Relaxed structures from a DFT study of an O vacancy holding one H in amorphous In-Ga-Zn oxide (In:Ga:Zn = 3:1:1)

They can include metastable forms and reference structures, such as a clean host or a free molecule. Learned potentials proposed many of the starting structures, and made any amorphous part.

A periodic cell (Ga14HIn42O97Zn14, charge +1), relaxed in HSE06:
168
Lattice="13.0071 0 0 0 13.0071 0 0 0 13.0071" pbc="T T T"
O 3.193 5.772 0.017
O 2.291 8.399 0.105
O 3.658 11.074 0.099
Zn 11.481 9.831 0.218
O 8.223 8.354 0.315
O 6.458 10.502 0.347
Zn 12.853 12.341 0.357
Ga 5.034 6.034 0.521
O 10.41 5.717 0.558
O 8.974 0.673 0.744
O 6.932 5.498 0.723
Ga 11.724 6.994 0.731
Zn 8.422 10.329 0.717
Ga 8.104 2.245 0.816
Ga 1.84 6.739 0.784
In 3.29 3.477 0.876
In 12.668 2.49 0.992
In 1.914 10.264 0.974
O 1.253 3.796 1.139
O 5.437 7.728 1.215
O 1.602 12.496 1.235
Ga 3.175 0.45 1.415
O 6.346 2.251 1.442
Ga 5.049 11.005 1.352
O 12.125 8.621 1.59
O 4.501 4.812 1.997
In 7.471 7.283 1.97
O 11.747 11.897 1.975
O 4.765 12.707 2.081
Zn 10.062 0.031 2.168
O 8.652 3.396 2.221
In 6.565 4.198 2.327
O 11.772 3.657 2.414
O 8.997 11.237 2.36
In 10.113 4.987 2.492
O 3.482 2.024 2.555
O 1.845 6.52 2.584
O 11.975 6.372 2.793
O 1.247 10.138 2.875
O 4.452 10.17 2.869
In 0.463 4.905 2.982
O 0.35 1.573 3.084
O 9.1 6.699 3.076
In 5.548 1.383 3.209
In 0.554 12.206 3.2
O 6.392 6.037 3.431
Ga 12.25 8.114 3.394
Zn 10.724 10.86 3.372
O 7.488 9.007 3.488
In 3.555 5.798 3.567
O 10.294 1.145 3.751
Ga 2.079 1.891 3.817
O 2.395 12.966 3.763
O 7.257 0.39 4.027
O 2.116 4.016 3.965
In 7.651 11.269 3.974
O 10.913 9.147 4.122
In 8.604 2.383 4.196
O 6.556 3.161 4.202
In 5.52 8.774 4.152
Zn 2.182 9.071 4.224
In 11.83 2.574 4.27
O 3.699 7.807 4.428
In 3.976 11.727 4.352
O 9.997 4.034 4.492
In 9.187 8.114 4.58
O 12.148 11.739 4.681
O 0.342 8.324 4.941
O 4.788 0.619 5.14
O 12.625 4.505 5.074
O 5.85 10.704 5.105
O 9.29 11.519 5.173
In 6.333 5.2 5.286
O 4.26 5.239 5.397
O 2.689 10.531 5.424
Zn 10.674 12.966 5.405
O 1.899 1.903 5.67
Ga 10.923 5.142 5.655
O 10.47 6.905 5.782
O 6.141 7.431 5.872
In 1.892 4.235 6.045
In 12.639 10.207 5.953
In 6.798 0.749 6.148
O 11.88 1.588 6.116
O 8.645 1.714 6.169
O 1.939 6.351 6.455
In 3.947 7.047 6.523
O 8.603 8.984 6.465
Zn 0.605 0.772 6.684
In 3.625 1.283 6.836
Ga 0.632 7.535 6.798
O 7.024 4.38 6.971
Zn 5.534 10.692 7.072
Ga 7.273 7.91 7.232
In 9.064 11.129 7.204
O 0.571 11.918 7.239
O 3.506 3.437 7.278
O 10.498 4.471 7.336
O 11.025 10.021 7.289
O 0.841 9.238 7.397
O 7.019 12.094 7.424
In 10.27 1.935 7.526
In 2.442 10.613 7.497
O 10.433 12.795 7.505
In 10.314 8.006 7.636
O 4.086 12.017 7.634
O 5.578 1.621 7.692
O 3.746 8.867 7.678
O 0.802 4.021 7.818
O 12.291 6.967 8.015
O 8.502 6.839 8.081
In 5.394 3.958 8.226
O 4.97 6.17 8.218
Zn 11.883 11.717 8.244
O 1.965 1.254 8.312
O 6.335 9.154 8.266
H 12.776 2.382 8.505
In 8.473 4.806 8.459
In 12.118 4.827 8.552
O 11.939 2.494 8.975
O 9.222 2.929 8.965
In 2.264 3.242 9.028
In 5.641 12.994 9.029
In 4.677 7.896 9.301
O 8.777 10.791 9.253
Ga 7.185 10.074 9.677
O 6.918 4.107 9.765
O 10.368 8.428 9.756
O 4.199 3.351 9.878
O 2.076 11.214 10.079
O 5.856 11.239 10.129
O 11.997 11.173 10.073
In 1.702 0.352 10.204
O 2.983 6.843 10.19
In 12.18 7.556 10.338
Zn 10.252 10.387 10.405
O 3.866 0.263 10.459
In 8.288 2.055 10.504
O 11.956 5.522 10.472
O 6.496 1.109 10.636
O 0.878 8.685 10.572
Ga 0.511 10.48 10.74
O 10.012 0.854 10.783
O 7.365 8.664 10.81
In 11.968 1.588 10.936
O 1.84 4.071 10.878
In 3.721 5.107 11.043
O 8.954 5.706 10.991
O 4.219 9.081 11.044
In 4.016 11.224 11.073
Ga 2.529 8.18 11.307
In 4.786 1.971 11.451
In 9.159 7.701 11.498
In 7.084 4.915 11.673
O 5.526 6.458 11.653
Zn 0.325 4.703 11.813
Zn 10.407 4.711 11.895
O 11.877 3.375 12.118
O 11.162 8.059 12.2
O 8.292 3.191 12.253
Zn 9.877 12.777 12.324
O 4.914 3.86 12.4
In 6.07 8.604 12.425
O 9.96 10.826 12.401
O 0.274 10.627 12.589
O 3.34 1.562 12.942
O 11.935 0.873 12.953
O 0.277 6.301 12.964

A periodic cell (Ga14HIn42O97Zn14, charge +1), relaxed in r2SCAN:
168
Lattice="13.0071 0 0 0 13.0071 0 0 0 13.0071" pbc="T T T"
O 3.195 5.877 0.024
O 2.28 8.492 0.081
H 0.854 1.255 0.322
O 8.149 8.346 0.251
O 6.331 10.503 0.301
O 3.58 11.285 0.301
O 10.288 5.75 0.514
Zn 12.857 12.526 0.456
Ga 5.015 5.998 0.557
Zn 8.318 10.337 0.603
O 6.932 5.487 0.742
Ga 11.586 7.058 0.7
O 8.945 0.629 0.793
Ga 8.097 2.209 0.83
Ga 1.82 6.813 0.761
In 12.725 2.463 0.895
In 3.236 3.398 0.911
O 1.235 3.996 1.021
In 1.766 10.245 1.054
O 5.428 7.698 1.262
Ga 3.183 0.268 1.375
O 6.322 2.22 1.45
O 11.504 8.822 1.546
Ga 5.01 10.91 1.465
O 1.559 12.316 1.569
O 4.509 4.748 1.989
In 7.483 7.278 1.97
O 11.767 12.064 2.115
Zn 9.993 0.032 2.269
O 8.644 3.36 2.25
O 11.787 3.662 2.326
In 6.574 4.166 2.346
O 8.977 11.177 2.262
O 4.734 12.597 2.298
In 10.093 4.965 2.442
O 3.435 1.921 2.543
O 12.056 6.524 2.569
O 1.89 6.619 2.572
Zn 10.771 10.444 2.602
O 0.908 9.495 2.792
In 0.469 4.985 2.895
O 4.318 10.026 2.888
O 9.157 6.739 3.05
In 5.545 1.365 3.226
O 0.348 1.627 3.197
Ga 12.465 8.252 3.186
O 6.418 6.013 3.447
In 3.597 5.786 3.527
O 7.495 9.03 3.488
In 0.434 12.443 3.46
O 10.305 1.147 3.828
O 2.146 4.086 3.846
Ga 2.088 1.923 3.862
O 7.284 0.387 4.034
In 7.7 11.251 3.978
O 2.332 0 4.088
O 11.053 9.258 4.103
In 5.517 8.75 4.179
Zn 2.146 8.801 4.152
In 8.62 2.381 4.279
In 11.811 2.661 4.255
O 6.561 3.144 4.254
In 3.943 11.715 4.362
O 9.994 4.093 4.472
O 3.731 7.714 4.475
In 9.278 8.168 4.541
O 0.309 8.04 4.922
O 12.633 4.622 4.986
O 5.794 10.708 5.12
O 12.374 11.828 5.084
O 4.805 0.646 5.18
O 2.619 10.365 5.215
O 9.246 11.615 5.24
In 6.378 5.165 5.316
O 4.276 5.169 5.39
Zn 10.765 12.922 5.433
O 1.907 2.164 5.692
Ga 10.946 5.184 5.662
In 12.355 9.897 5.732
O 10.505 6.957 5.777
O 6.143 7.401 5.875
In 2.013 4.334 5.968
O 11.805 1.757 6.138
In 6.794 0.74 6.164
O 8.607 1.763 6.299
O 8.602 8.997 6.41
O 1.986 6.333 6.576
In 3.999 6.976 6.562
In 3.633 1.494 6.742
Ga 0.526 7.371 6.756
O 7.082 4.393 7.037
Zn 5.468 10.678 7.101
Zn 0.39 1.885 7.196
Ga 7.283 7.935 7.201
In 2.34 10.295 7.237
In 9.078 11.152 7.222
O 3.541 3.574 7.349
O 10.484 4.475 7.313
O 0.631 9.117 7.274
O 10.989 10.012 7.317
O 6.944 12.086 7.459
O 10.535 12.766 7.524
In 10.273 1.901 7.64
O 5.558 1.637 7.729
O 0.772 3.922 7.681
In 10.304 7.978 7.656
O 3.764 8.81 7.662
O 3.93 11.907 7.724
O 0.945 11.771 7.9
O 12.254 6.809 8.047
O 8.482 6.881 8.104
O 6.32 9.178 8.23
Zn 12.04 11.658 8.154
O 2.023 1.426 8.285
In 5.425 3.975 8.276
O 5.041 6.174 8.281
In 8.547 4.854 8.53
In 12.075 4.557 8.646
O 12.097 2.294 8.965
In 2.234 3.356 9.078
In 2.357 12.616 9.136
In 5.732 12.989 9.069
O 9.475 3.081 9.201
O 8.749 10.77 9.226
In 4.743 7.916 9.354
O 10.377 8.446 9.722
Ga 7.178 10.047 9.674
O 6.952 4.006 9.806
O 4.173 3.411 9.925
O 11.996 11.243 10.079
O 2.982 6.936 10.182
O 5.911 11.233 10.194
In 12.209 7.485 10.251
Zn 10.273 10.44 10.296
O 3.964 0.202 10.371
In 8.128 2.172 10.468
O 11.906 5.447 10.505
O 9.608 0.722 10.629
O 0.814 8.745 10.567
O 2.172 11.134 10.597
O 6.431 1.111 10.722
O 7.269 8.566 10.726
In 11.414 1.739 10.823
Ga 0.461 10.551 10.847
O 1.76 4.19 10.891
O 8.911 5.708 10.891
In 3.673 5.176 11.082
O 4.267 9.109 11.119
Ga 2.498 8.307 11.265
In 4.177 11.268 11.33
In 4.7 1.976 11.444
In 9.124 7.724 11.402
In 7.085 4.921 11.706
O 5.522 6.425 11.656
Zn 0.273 4.736 11.946
Zn 10.346 4.735 11.864
O 11.136 8.011 12.094
O 11.765 3.368 12.163
O 8.306 3.218 12.299
O 9.78 10.771 12.273
Zn 9.806 12.749 12.287
In 6.034 8.536 12.424
O 11.624 0.57 12.52
O 4.818 3.85 12.452
O 0.138 10.695 12.693
O 0.221 6.456 12.939
Zn 11.377 9.832 12.9
O 3.372 1.434 12.968

A periodic cell (Ga14HIn42O97Zn14, charge +1), relaxed in HSE06:
168
Lattice="13.0071 0 0 0 13.0071 0 0 0 13.0071" pbc="T T T"
O 3.302 1.445 0.128
O 3.21 5.827 0.086
O 2.219 8.387 0.089
O 8.152 8.332 0.256
O 6.341 10.499 0.297
O 3.575 11.045 0.271
H 0.576 1.269 0.378
Zn 12.829 12.506 0.358
O 10.287 5.726 0.559
Ga 5.03 6.027 0.611
Zn 8.313 10.339 0.585
O 9.16 0.734 0.701
Ga 11.582 7.034 0.694
Ga 8.18 2.234 0.82
O 6.938 5.483 0.763
Ga 1.781 6.71 0.786
In 12.781 2.648 0.975
In 3.282 3.438 0.986
In 1.742 10.206 0.989
O 1.309 4.028 1.234
O 5.465 7.716 1.288
Ga 5.002 10.93 1.436
O 1.508 12.306 1.434
O 6.418 2.206 1.457
O 11.503 8.823 1.511
Ga 3.082 0.36 1.652
In 7.509 7.279 1.978
O 11.761 12.098 2.044
O 4.55 4.803 2.058
O 8.971 11.214 2.245
O 4.751 12.635 2.236
Zn 10.003 0.055 2.262
O 8.681 3.37 2.259
O 11.786 3.724 2.407
In 6.608 4.155 2.353
In 10.078 4.997 2.491
Zn 10.774 10.462 2.537
O 1.883 6.609 2.605
O 12.076 6.562 2.569
O 3.543 2.077 2.671
O 0.929 9.507 2.755
O 4.416 10.085 2.929
In 0.447 5.045 3.04
O 9.205 6.808 3.03
Ga 12.476 8.291 3.15
In 5.588 1.366 3.225
O 0.379 1.683 3.277
In 0.434 12.501 3.351
O 6.556 5.97 3.475
O 7.513 9.056 3.5
In 3.564 5.807 3.562
O 2.439 0.038 3.698
O 10.31 1.165 3.835
Ga 2.118 2.033 3.906
O 2.117 4.117 3.982
In 7.722 11.258 3.978
O 7.277 0.366 4.052
Zn 2.163 8.871 4.142
O 11.061 9.297 4.059
O 6.575 3.123 4.25
In 5.546 8.789 4.202
In 8.621 2.379 4.292
In 11.792 2.682 4.3
In 4.002 11.74 4.341
O 9.944 4.109 4.497
O 3.747 7.755 4.46
In 9.29 8.22 4.529
O 0.317 8.08 4.891
O 12.561 4.644 5.024
O 12.428 11.851 4.992
O 4.801 0.619 5.196
O 2.627 10.469 5.192
O 5.827 10.726 5.155
O 9.255 11.615 5.244
In 6.366 5.154 5.321
O 4.274 5.198 5.404
Zn 10.795 12.908 5.419
O 1.982 2.081 5.738
Ga 10.887 5.223 5.664
In 12.355 9.928 5.673
O 10.483 6.998 5.751
O 6.124 7.423 5.862
In 2.124 4.332 6.069
In 6.791 0.723 6.185
O 11.796 1.771 6.164
O 8.599 1.732 6.286
O 8.579 9.008 6.405
In 4 7.028 6.541
O 1.995 6.362 6.551
Ga 0.541 7.416 6.722
In 3.665 1.43 6.821
O 7.023 4.387 7.046
Zn 5.49 10.732 7.126
Zn 0.398 1.893 7.212
Ga 7.259 7.952 7.195
O 0.646 9.173 7.203
O 10.983 9.984 7.243
In 2.34 10.352 7.208
In 9.087 11.141 7.215
O 10.45 4.573 7.329
O 3.57 3.533 7.407
O 6.948 12.109 7.507
O 10.559 12.732 7.512
In 10.245 1.838 7.65
In 10.283 7.971 7.627
O 0.824 3.924 7.707
O 3.713 8.832 7.661
O 3.915 11.978 7.734
O 5.571 1.611 7.762
O 0.961 11.82 7.872
O 12.267 6.848 7.992
O 8.455 6.873 8.062
Zn 12.06 11.587 8.134
O 6.283 9.171 8.237
O 2.012 1.431 8.35
In 5.406 4.009 8.332
O 5.025 6.205 8.251
In 8.516 4.857 8.485
In 12.083 4.582 8.564
O 12.037 2.359 8.936
In 5.731 0.002 9.137
O 9.338 3.046 9.078
In 2.24 3.335 9.139
O 8.725 10.736 9.199
In 2.338 12.619 9.17
In 4.671 7.911 9.332
O 10.338 8.378 9.693
Ga 7.15 10.035 9.674
O 6.93 4.066 9.83
O 4.168 3.387 9.983
O 12.003 10.978 9.967
O 2.995 6.842 10.215
In 12.182 7.481 10.198
O 5.876 11.22 10.196
Zn 10.239 10.366 10.27
O 3.938 0.173 10.442
O 11.914 5.445 10.415
In 8.076 2.22 10.464
O 0.838 8.652 10.546
O 2.159 11.09 10.547
O 9.571 0.821 10.607
O 6.387 1.159 10.772
In 11.427 1.751 10.789
O 7.277 8.58 10.752
Ga 0.472 10.46 10.82
O 8.898 5.71 10.933
O 1.758 4.118 10.962
O 4.248 9.044 11.104
In 3.673 5.119 11.16
Ga 2.489 8.204 11.296
In 4.135 11.201 11.323
In 9.118 7.707 11.411
In 4.624 1.918 11.551
In 7.075 4.956 11.723
O 5.506 6.408 11.72
Zn 0.176 4.761 11.795
O 11.793 0.19 12
Zn 10.197 4.622 11.981
O 11.135 7.962 12.067
O 11.729 3.337 12.186
O 9.761 10.737 12.237
Zn 9.869 12.719 12.168
O 8.368 3.275 12.29
In 6.039 8.539 12.435
O 4.811 3.795 12.506
O 0.138 10.604 12.646
Zn 11.371 9.794 12.842
O 0.193 6.358 12.957
